Relaxed surfaces of VFe3Al2 (P-3m1)

Miller indices refer to the conventional cell with roughly a = 4.0 Å, c = 4.9 Å. A slab's termination, or an adsorbate's site, needn't be the most stable one. Unless it was free, the lattice is the bulk crystal's, which may come from another functional.

A (0001) slab (8 Al, 12 Fe and 4 V atoms), relaxed in RPBE:
24
Lattice="4.0624 0 0 0 7.0389 0 0 0 24.5705" pbc="T T F"
Fe 0 0.06 7.543
Al 2.031 5.644 8.024
Al 0 2.543 8.059
Fe 2.031 1.097 8.808
Fe 0 4.768 9.015
V 2.031 3.524 9.724
V 0 7.03 9.874
Fe 0 2.35 10.561
Fe 2.031 5.868 10.583
Al 2.031 1.175 11.444
Al 0 4.687 11.482
Fe 2.031 3.504 12.242
Fe 0 0.012 12.328
Al 0 2.341 13.127
Al 2.031 5.868 13.089
Fe 2.031 1.166 14.009
Fe 0 4.687 13.988
V 2.031 3.525 14.697
V 0 7.031 14.847
Fe 2.031 5.787 15.556
Fe 0 2.419 15.762
Al 2.031 0.973 16.511
Al 0 4.911 16.547
Fe 2.031 3.455 17.028

A (0001) slab with O added as an adsorbate (16 Al, 24 Fe, 1 O and 8 V atoms, net moment 1.2 μB), relaxed in RPBE with the first 26 atoms held:
49
Lattice="-8.1248 0 0 -4.0624 -7.0389 0 0 0 24.5705" pbc="T T F"
Fe -8.125 -6.979 6.293
Fe -4.062 -6.979 6.293
Al -8.125 -4.495 6.809
Al -4.062 -4.495 6.809
Al -6.094 -1.395 6.774
Al -2.031 -1.395 6.774
Fe -10.156 -5.942 7.558
Fe -6.094 -5.942 7.558
Fe -8.125 -2.271 7.765
Fe -4.062 -2.271 7.765
V -6.094 -3.515 8.474
V -2.031 -3.515 8.474
V -8.125 -0.009 8.624
V -4.062 -0.009 8.624
Fe -8.125 -4.689 9.311
Fe -4.062 -4.689 9.311
Fe -6.094 -1.171 9.333
Fe -2.031 -1.171 9.333
Al -10.156 -5.864 10.194
Al -6.094 -5.864 10.194
Al -8.125 -2.352 10.232
Al -4.062 -2.352 10.232
Fe -10.156 -3.535 10.992
Fe -6.094 -3.535 10.992
Fe -8.125 -7.027 11.078
Fe -4.062 -7.027 11.078
Al -6.092 -1.169 11.835
Al -2.035 -1.168 11.837
Al -8.126 -4.696 11.868
Al -4.062 -4.699 11.902
Fe -4.063 -2.36 12.726
Fe -8.133 -2.346 12.731
Fe -10.162 -5.857 12.797
Fe -6.094 -5.869 12.757
V -6.094 -3.505 13.44
V -2.017 -3.485 13.423
V -8.132 -0.031 13.56
V -4.056 -0.012 13.552
Fe -6.114 -1.26 14.282
Fe -2.035 -1.252 14.309
Fe -8.128 -4.582 14.484
Fe -4.063 -4.66 14.688
Al -6.2 -6.078 15.246
Al -10.006 -6.193 15.312
Al -8.127 -2.08 15.3
Al -4.091 -2.073 15.255
Fe -6.134 -3.572 15.76
Fe -2.036 -3.493 15.798
O -11.041 -5.089 16.28

A (0001) slab (16 Al, 24 Fe and 8 V atoms), relaxed in RPBE with the first 26 atoms held:
48
Lattice="-8.1248 0 0 -4.0624 -7.0389 0 0 0 24.5705" pbc="T T F"
Fe -8.125 -6.979 6.293
Fe -4.062 -6.979 6.293
Al -8.125 -4.495 6.809
Al -4.062 -4.495 6.809
Al -6.094 -1.395 6.774
Al -2.031 -1.395 6.774
Fe -10.156 -5.942 7.558
Fe -6.094 -5.942 7.558
Fe -8.125 -2.271 7.765
Fe -4.062 -2.271 7.765
V -6.094 -3.515 8.474
V -2.031 -3.515 8.474
V -8.125 -0.009 8.624
V -4.062 -0.009 8.624
Fe -8.125 -4.689 9.311
Fe -4.062 -4.689 9.311
Fe -6.094 -1.171 9.333
Fe -2.031 -1.171 9.333
Al -10.156 -5.864 10.194
Al -6.094 -5.864 10.194
Al -8.125 -2.352 10.232
Al -4.062 -2.352 10.232
Fe -10.156 -3.535 10.992
Fe -6.094 -3.535 10.992
Fe -8.125 -7.027 11.078
Fe -4.062 -7.027 11.078
Al -6.093 -1.171 11.84
Al -2.031 -1.171 11.84
Al -8.125 -4.698 11.878
Al -4.062 -4.699 11.878
Fe -8.125 -2.352 12.736
Fe -4.062 -2.354 12.739
Fe -10.156 -5.873 12.76
Fe -6.094 -5.873 12.76
V -6.094 -3.513 13.447
V -2.031 -3.512 13.447
V -8.125 -0.008 13.599
V -4.062 -0.009 13.598
Fe -6.094 -1.251 14.306
Fe -2.031 -1.251 14.306
Fe -8.125 -4.621 14.515
Fe -4.062 -4.619 14.515
Al -10.156 -6.066 15.262
Al -6.093 -6.066 15.262
Al -8.125 -2.13 15.294
Al -4.062 -2.127 15.294
Fe -10.157 -3.583 15.78
Fe -6.093 -3.583 15.779
